Relaxed structures: amorphous Hf59Y31Ta10 oxide

A learned potential made each cell by melting and quenching, and DFT then relaxed it at 0 K.

A cell of the glass, with its volume free (Hf21O66Ta3Y11), relaxed in r2SCAN+rVV10:
101
Lattice="10.9064 0 0 0 10.9064 0 0 0 10.9064" pbc="T T T"
O 9.252 9.361 0.24
Hf 6.684 6.35 0.347
O 0.775 3.358 0.449
Ta 0.182 9.123 0.476
O 1.079 10.755 0.538
Ta 4.722 8.902 0.605
O 5.421 10.626 0.638
O 6.154 2.169 0.685
Y 7.692 0.122 0.772
O 9.008 3.756 0.837
O 0.361 7.238 0.8
O 3.455 3.26 0.979
O 5.169 5.423 1.238
O 9.731 1.098 1.429
O 6.464 8.191 1.378
Hf 4.431 1.484 1.514
Y 0.848 1.982 2.163
O 7.684 6.097 2.197
O 3.772 8.667 2.156
O 10.646 5.357 2.324
Hf 3.784 4.756 2.472
O 0.722 8.977 2.457
O 2.295 6.202 2.551
Hf 8.753 4.48 2.678
O 2.651 0.821 2.796
Ta 0.631 7.024 2.831
O 7.758 10.078 2.756
Hf 7.442 8.016 3.234
O 5.054 0.522 3.313
O 4.66 3.017 3.305
Y 9.886 10.2 3.3
O 2.141 3.502 3.374
O 9.462 7.848 3.394
O 10.502 2.767 3.812
O 7.618 3.265 3.817
Hf 3.927 9.687 3.844
O 4.541 5.54 4.198
Hf 3.301 1.917 4.382
O 5.73 9.032 4.361
O 9.505 4.885 4.514
Y 6.881 0.266 4.577
Hf 0.704 4.317 4.635
O 9.023 0.789 4.74
O 0.564 6.483 4.698
O 2.967 8.204 4.799
O 7.1 6.936 4.931
O 0.295 10.235 4.966
Y 6.039 4.033 5.25
O 8.218 9.291 5.312
Hf 8.969 2.891 5.411
O 3.324 10.89 5.45
Hf 3.644 6.499 5.73
Y 9.241 6.763 5.681
O 1.958 2.525 5.756
O 7.117 2.004 6.053
O 4.537 2.261 6.085
O 2.246 4.962 6.061
Y 1.609 9.179 6.336
O 10.698 3.89 6.408
Hf 6.567 8.377 6.372
Hf 9.725 10.425 6.381
O 7.928 4.568 6.47
O 6.067 10.468 6.706
O 4.699 4.953 6.798
O 10.357 8.492 6.819
O 4.779 7.658 6.961
O 9.399 1.541 7.104
Hf 3.371 3.528 7.193
O 2.124 7.146 7.176
Hf 4.287 0.401 7.28
Y 0.58 2.065 7.451
O 7.682 7.249 7.579
O 0.641 10.771 7.605
Hf 0.925 5.561 7.719
O 9.954 6.154 7.843
Hf 7.468 1.079 7.906
O 3.18 9.774 8.029
O 8.373 10.089 7.968
O 2.821 1.523 8.213
O 1.673 3.781 8.378
Hf 8.212 4.994 8.443
O 7.401 3.062 8.553
O 5.569 1.268 8.706
Y 9.3 8.223 8.794
Y 3.336 7.567 8.95
O 4.074 3.655 9.179
O 9.83 3.919 9.234
O 1.537 6.076 9.527
O 0.639 8.961 9.539
Hf 1.88 10.741 9.465
O 0.658 1.575 9.638
O 6.537 5.009 9.727
Hf 5.876 3.085 9.823
O 8.367 1.116 9.869
Hf 2.415 2.841 10.152
O 8.618 6.443 10.194
O 5.228 7.531 10.194
Hf 9.817 2.307 10.539
O 3.139 9.153 10.471
O 3.203 1.07 10.728
Y 10.615 5.351 10.896

A cell of the glass, with its volume free (Hf20O65Ta4Y10), relaxed in r2SCAN+rVV10:
99
Lattice="10.9121 0 0 0 10.9121 0 0 0 10.9121" pbc="T T T"
O 6.526 3.574 0.05
O 8.367 8.84 0.138
O 1.06 1.836 0.36
O 6.686 0.905 0.575
O 2.62 6.846 0.805
O 9.736 5.196 0.926
O 0.506 10.311 0.991
O 1.591 4.198 1.155
O 8.932 2.555 1.258
O 5.045 5.689 1.308
Hf 0.798 6.112 1.276
Ta 10.321 1.231 1.404
Y 6.704 9.62 1.461
O 2.81 0.536 1.805
O 4.877 2.579 1.866
O 4.691 8.811 1.863
Hf 6.934 2.458 1.999
O 9.159 10.863 2.194
Y 2.458 2.75 2.648
O 7.332 4.458 2.555
O 10.098 6.965 2.59
Ta 9.025 5.305 2.725
Y 3.794 6.854 2.744
Hf 3.869 10.22 2.941
O 0.3 1.778 2.967
O 5.688 0.121 3.057
O 1.591 6.395 3.117
O 7.856 8.846 3.205
O 10.291 4.341 3.612
O 3.6 4.423 3.749
O 5.684 6.604 3.898
Hf 9.505 9.745 3.888
O 6.685 2.397 3.964
O 3.433 8.645 4.226
Y 5.769 4.516 4.298
Hf 0.118 6.721 4.464
O 8.625 6.196 4.557
O 0.203 8.706 4.568
O 3.668 0.333 4.799
O 1.888 2.688 4.942
Y 6.957 7.918 4.887
O 9.259 0.485 4.995
Hf 5.608 1.005 4.967
Y 10.541 2.449 5.047
O 6.175 9.964 5.528
Hf 2.857 4.351 5.669
O 1.459 5.713 5.697
O 8.807 8.98 5.751
O 4.625 2.709 6.034
Hf 3.626 9.456 6.047
O 4.407 5.599 6.089
O 7.04 4.422 6.168
O 6.981 1.404 6.427
O 10.129 4.187 6.387
O 10.298 6.837 6.439
Hf 8.675 5.524 6.618
O 1.879 10.045 6.577
Hf 7.97 10.59 6.562
Y 2.632 1.422 6.799
O 0.42 1.522 6.927
Y 0.064 8.872 7.081
O 4.301 0.036 7.325
O 7.092 7.051 7.318
Hf 6.277 3.013 7.481
O 4.45 8.306 7.549
O 2.105 3.949 7.607
Hf 5.191 6.366 7.65
Hf 0.552 5.433 7.669
O 9.293 0.419 7.895
O 1.405 7.315 7.975
O 6.966 9.958 8.319
O 5.579 4.582 8.509
O 9.467 5.594 8.506
O 7.985 2.892 8.579
Ta 10.865 1.264 8.723
O 9.445 8.648 8.725
O 5.667 1.675 8.948
Hf 4.771 9.897 9.003
O 2.037 1.528 9.072
O 0.614 10.35 9.213
O 10.72 3.101 9.324
Hf 7.583 8.079 9.296
Y 7.69 0.905 9.486
O 4.174 6.403 9.474
O 1.238 5.413 9.717
Hf 2.338 7.318 9.8
O 2.922 9.233 9.763
Hf 1.764 3.52 10.099
Y 8.74 4.301 10.078
O 7.036 6.181 10.086
O 5.923 8.802 10.232
O 9.667 0.673 10.397
O 3.815 3.67 10.358
O 4.129 0.275 10.49
Ta 5.408 5.19 10.549
Hf 10.242 9.295 10.538
Hf 2.107 0.061 10.747
Hf 4.939 2.051 10.801
O 0.428 7.689 10.799

A cell of the glass, with its volume free (Hf20O64Ta3Y11), relaxed in r2SCAN+rVV10:
98
Lattice="10.6778 0 0 0 10.6778 0 0 0 10.6778" pbc="T T T"
O 6.514 4.208 0.016
O 8.957 9.966 0.032
Y 2.607 10.205 0.096
Y 5.506 2.201 0.263
O 0.231 6.487 0.303
O 8.358 6.198 0.448
O 1.024 3.675 0.57
O 6.63 8.109 0.557
O 3.814 3.706 0.651
Y 2.338 5.614 0.684
O 0.92 1.133 0.937
O 3.762 1.095 1.167
Y 7.278 10.05 1.416
Hf 10.401 10.196 1.369
Hf 4.727 7.796 1.537
Hf 2.411 2.606 1.695
Hf 7.106 5.263 1.701
O 0.678 8.503 1.755
Hf 9.792 2.91 1.855
Hf 9.882 6.961 2.013
O 3.373 9.456 2.114
O 6.096 1.184 2.171
O 3.019 6.976 2.245
O 9.109 0.982 2.326
O 5.403 5.816 2.44
O 8.913 8.807 2.416
O 10.127 4.872 2.496
O 7.794 3.534 2.597
O 2.326 4.49 2.764
O 5.791 9.035 2.879
Hf 4.415 0.238 3.03
O 0.681 2.694 3.168
O 7.993 6.51 3.212
O 3.438 2.095 3.469
Y 1.97 8.42 3.507
O 0.662 10.474 3.493
Hf 7.145 1.746 3.796
O 0.384 6.776 3.815
Ta 0.797 4.777 4.027
O 7.653 10.449 4.006
Y 4.175 4.524 4.12
Hf 7.508 8.385 4.246
Hf 9.63 0.051 4.481
O 3.238 10.133 4.582
Y 1.829 1.41 4.837
O 8.879 2.048 4.764
O 5.51 0.8 4.881
O 6.213 3.221 4.851
Y 7.661 4.935 4.962
O 2.409 5.591 5.096
O 9.311 8.851 5.108
O 9.846 4.939 5.338
O 5.494 5.738 5.274
O 1.175 3.512 5.469
O 6.032 8.824 5.607
O 7.714 6.937 5.926
O 0.066 0.638 6.098
Hf 4.509 10.135 6.166
Y 9.908 7.077 6.324
O 3.829 3.27 6.367
Y 9.837 2.781 6.635
Hf 5.728 7.071 6.689
O 2.646 0.665 6.789
Hf 6.243 2.45 6.819
O 3.908 8.263 6.766
Hf 2.191 4.782 7.016
O 7.666 3.901 7.057
O 7.789 1.327 7.309
O 0.375 8.699 7.383
O 4.948 0.9 7.543
O 0.928 6.155 7.566
O 1.474 2.784 7.657
O 4.127 6.078 7.799
Hf 1.032 10.444 7.883
Ta 3.4 2.188 7.955
O 8.112 9.181 8.314
O 10.194 3.929 8.467
O 5.735 8.237 8.503
O 6.617 5.943 8.587
O 9.216 6.778 8.642
O 2.827 9.58 8.583
O 10.252 1.019 8.692
O 5.281 2.951 8.673
Ta 3.817 7.968 8.809
O 3.035 4.102 8.856
Hf 8.293 0.278 8.991
Hf 0.401 7.501 9.213
Y 8.403 4.667 9.28
O 2.396 1.382 9.439
Hf 4.911 4.922 9.37
Hf 7.456 7.68 9.463
Hf 0.525 2.625 9.592
O 2.303 7.056 9.58
O 0.655 9.477 9.9
O 6.761 0.625 10.202
O 4.244 8.858 10.514
O 9.28 2.809 10.612
O 4.46 6.386 10.58

A cell of the glass, with its volume free (Hf20O65Ta4Y10), relaxed in r2SCAN+rVV10:
99
Lattice="10.7334 0 0 0 10.7334 0 0 0 10.7334" pbc="T T T"
Hf 3.119 2.608 0.418
Hf 6.028 4.634 0.529
Y 0.71 5.137 0.538
Y 4.173 7.511 0.502
Y 8.794 7.47 0.511
O 4.029 0.813 0.553
Hf 8.64 2.211 0.701
Hf 6.836 10.199 0.733
O 2.393 9.334 1.026
Y 0.491 0.005 1.249
O 6.629 1.356 1.332
O 8.844 0.236 1.571
O 0.034 6.887 1.646
O 5.168 9.329 1.586
O 2.057 3.943 1.775
O 4.694 3.47 1.879
O 7.426 3.566 1.935
O 7.583 8.635 1.93
O 2.143 1.426 2.04
O 5.496 6.152 2.065
O 2.824 6.555 2.065
O 9.891 2.907 2.28
Hf 3.711 10.622 2.277
Hf 1.67 8.092 2.607
O 10.564 9.11 2.815
Hf 3.678 4.956 2.904
O 8.134 6.038 2.932
Hf 6.11 2.195 3.104
Hf 0.967 2.704 3.275
Hf 6.627 7.473 3.337
O 0.133 0.818 3.497
Hf 8.599 4.128 3.504
O 2.76 9.463 3.606
Hf 9.094 10.402 3.608
O 4.825 0.776 3.694
Y 9.885 7.062 3.717
O 10.478 4.854 3.819
O 7.713 1.275 4.037
O 2.763 3.625 4.174
O 6.391 3.759 4.356
O 1.332 7.287 4.397
O 8.254 8.565 4.403
O 5.238 8.434 4.469
O 4.168 5.847 4.587
O 2.597 1.234 5.155
O 6.748 6.43 5.239
O 0.471 2.757 5.25
O 9.553 0.03 5.52
O 8.58 3.821 5.522
Y 3.75 10.125 5.509
O 10.071 6.895 5.889
Ta 4.808 7.054 5.864
Hf 0.645 0.849 5.98
Ta 2.959 2.966 6.025
Y 10.696 4.74 6.131
O 1.558 9.85 6.124
Y 8.162 1.558 6.297
Hf 6.598 4.55 6.278
Hf 1.126 7.951 6.284
O 3.229 7.913 6.385
O 4.726 3.154 6.53
Y 8.232 7.828 6.61
O 2.196 4.552 6.714
O 5.953 8.332 7.024
O 5.051 5.691 7.217
O 6.332 0.854 7.35
O 1.796 2.028 7.4
O 7.943 5.791 7.528
O 7.98 9.855 7.571
O 7.308 3.26 7.707
O 4.184 10.45 7.701
O 10.14 1.043 7.757
O 1.323 6.663 7.814
O 10.309 8.657 7.86
O 10.161 3.855 8.008
Ta 6.093 9.772 8.243
Y 3.146 5.391 8.589
Hf 6.264 2.074 9.04
Hf 0.52 2.419 9.033
O 1.928 9.212 9.023
Hf 9.345 10.306 9.047
Hf 8.633 4.744 9.089
Ta 0.724 7.802 9.316
O 4.741 8.718 9.525
Hf 3.433 10.41 9.571
O 7.954 1.012 9.749
O 10.043 6.325 9.713
O 5.644 0.221 9.768
O 1.955 3.839 9.791
O 2.081 1.254 9.923
O 4.76 3.078 9.942
O 7.63 9.103 9.9
O 7.351 3.415 10.176
O 2.069 6.72 10.23
O 4.627 5.643 10.269
O 10.313 1.108 10.353
O 9.924 3.631 10.48
O 10.317 9.053 10.453
O 7.528 5.852 10.58

A cell of the glass, with its volume free (Hf20O64Ta3Y11), relaxed in r2SCAN+rVV10:
98
Lattice="10.8279 0 0 0 10.8279 0 0 0 10.8279" pbc="T T T"
Hf 6.953 6.133 0.112
O 8.759 10.175 0.08
O 7.023 1.22 0.506
Hf 9.15 1.277 0.496
O 0.401 1.506 0.469
O 5.074 9.752 0.57
O 3.231 8.099 0.789
O 1.183 9.543 0.795
O 2.438 3.78 0.865
O 5.103 6.369 0.96
O 7.125 8.149 1.017
O 2.905 0.699 1.221
O 1.592 6.241 1.158
O 10.148 7.694 1.325
O 10.351 4.94 1.619
Ta 1.109 0.345 1.803
Y 5.074 0.863 1.757
Hf 5.023 8.144 1.92
Hf 8.679 9.206 1.888
O 7.785 5.635 2.014
O 8.76 2.44 2.097
Hf 1.63 8.038 2.059
O 9.932 10.804 2.164
Hf 1.412 4.57 2.325
O 5.759 2.81 2.533
Hf 7.466 3.778 2.806
Hf 9.571 6.382 2.857
O 3.274 4.847 3.239
O 7.526 10.423 3.162
O 0.642 1.527 3.349
O 3.343 7.881 3.296
O 4.827 10.03 3.346
O 1.396 9.697 3.378
O 6.197 7.749 3.606
O 9.204 8.257 3.648
O 3.421 1.775 3.692
O 0.714 6.605 3.663
Y 9.146 1.123 3.944
Hf 4.48 3.404 4.074
O 0.697 4.012 4.266
O 6.189 4.589 4.33
O 8.814 5.581 4.541
O 8.077 2.942 4.57
Hf 3.15 9.657 4.626
Hf 6.423 9.591 4.707
Hf 1.751 2.21 4.864
Y 2.886 6.223 4.908
Hf 6.687 6.415 5.056
Y 0.011 8.919 5.205
O 2.082 0.289 5.637
O 5.506 2.463 5.643
O 3.092 3.685 5.618
O 9.661 10.677 5.618
Hf 10.553 5.254 5.693
O 2.273 8.216 5.711
O 4.812 6.494 5.869
O 6.988 0.202 5.979
O 4.702 9.706 5.96
O 7.002 8.092 6.124
Ta 7.061 3.398 6.266
O 10.241 7.146 6.358
O 0.663 2.438 6.583
O 1.578 5.537 6.624
O 7.215 5.243 6.732
O 8.495 2.315 6.968
Hf 8.538 0.11 7.339
Y 5.123 0.874 7.344
O 0.681 9.506 7.304
O 9.778 4.693 7.386
Y 5.048 7.961 7.536
Hf 1.256 0.503 7.614
Hf 2.379 3.8 7.607
O 3.085 1.832 7.724
Y 1.223 7.456 7.903
O 6.204 2.993 8.017
Y 8.564 7.022 8.024
O 8.214 9.205 8.18
Hf 9.985 2.915 8.3
O 10.192 0.861 8.356
O 7.016 0.728 8.71
O 4.878 9.862 8.731
O 3.242 7.799 8.948
O 1.02 3.074 8.996
O 3.613 4.283 9.002
O 6.481 7.274 9.214
O 10.328 7.639 9.213
O 2.187 0.026 9.346
O 1.288 5.771 9.441
Ta 6.534 2.462 9.879
O 8.706 2.658 9.861
Y 6.883 9.626 9.921
O 8.731 5.772 10.008
Hf 3.403 9.493 10.108
O 4.803 1.804 10.281
Y 2.609 2.176 10.26
Y 3.236 5.758 10.547
Hf 10.591 6.268 10.604
O 6.495 4.156 10.726

A cell of the glass, with its volume free (Hf20O64Ta3Y11), relaxed in r2SCAN+rVV10:
98
Lattice="10.8275 0 0 0 10.8275 0 0 0 10.8275" pbc="T T T"
O 2.19 3.346 0.048
Hf 5.737 7.156 0.264
O 0.261 0.781 0.437
O 3.211 9.282 0.548
Hf 2.149 7.497 0.686
Hf 9.203 2.106 0.895
Hf 10.299 9.756 0.853
O 3.971 6.417 0.98
O 4.961 4.052 1.128
O 7.365 6.131 1.076
O 8.646 0.237 1.214
Y 4.014 1.985 1.169
O 7.61 3.249 1.35
O 9.961 5.031 1.642
O 1.691 5.583 1.65
O 0.207 7.87 1.584
O 5.86 8.677 1.632
O 8.611 8.695 1.624
O 5.554 0.399 1.805
Hf 9.061 6.798 2.142
Hf 4.072 9.712 2.334
Hf 7.214 10.169 2.297
Hf 3.576 5.039 2.528
O 3.054 0.602 2.635
O 2.628 8.216 2.721
O 10.196 2.62 2.75
Y 6.648 4.614 2.759
O 0.206 10.127 2.76
O 2.155 3.305 2.921
Hf 0.567 4.627 3.108
Y 1.139 1.261 3.335
O 5.103 6.009 3.411
O 4.72 3.333 3.503
Hf 0.883 8.43 3.612
O 10.672 6.557 3.691
O 8.145 0.81 3.806
O 7.996 6.455 3.812
O 2.32 5.727 4.085
O 7.507 9.215 4.12
O 4.81 9.305 4.146
O 7.576 3.789 4.496
Hf 9.102 2.508 4.606
Y 6.091 7.499 4.688
O 10.108 8.818 5.004
Ta 8.841 10.236 5.046
O 10.359 0.771 5.141
Hf 3.903 2.535 5.082
O 10.745 3.796 5.055
O 1.993 9.662 5.071
O 1.953 1.705 5.464
O 4.023 7.337 5.648
Y 9.695 6.611 5.688
O 4.517 0.748 5.822
O 2.756 4.081 5.893
Ta 2.691 6.045 5.965
Hf 3.965 9.633 5.962
Hf 6.997 4.097 6.445
O 0.998 6.605 6.384
Hf 1.057 0.016 6.516
O 8.324 2.417 6.452
O 5.197 3.138 6.549
O 6.307 6.068 6.712
O 5.825 8.82 6.736
O 8.275 10.519 6.737
Hf 1.143 3.271 6.829
O 8.73 5.127 6.799
O 8.961 7.831 7.536
O 0.392 9.314 7.533
O 2.733 0.058 7.612
O 3.338 8.554 7.632
O 3.594 5.714 7.701
O 0.337 1.534 7.843
Hf 4.931 7.254 7.849
Y 4.363 1.584 8.072
O 0.113 4.201 8.202
O 2.579 2.906 8.299
Y 9.2 2.664 8.397
Y 7.167 9.711 8.399
O 7.378 3.959 8.559
Y 7.96 6.138 8.618
Ta 10.321 8.362 8.864
O 5.182 10.497 8.93
O 6.687 7.809 9.283
Hf 3.393 9.682 9.362
Y 3.56 4.743 9.717
O 5.742 5.454 9.747
O 4.275 7.813 9.729
O 9.203 9.581 9.711
Hf 1.366 1.896 9.821
O 9.831 6.666 9.763
O 4.976 2.608 9.892
O 1.939 6.244 9.941
O 7.932 1.951 10.028
O 2.971 0.786 10.167
O 0.913 8.86 10.191
O 10.353 2.97 10.335
Hf 6.561 3.573 10.421
Y 0.306 5.012 10.509
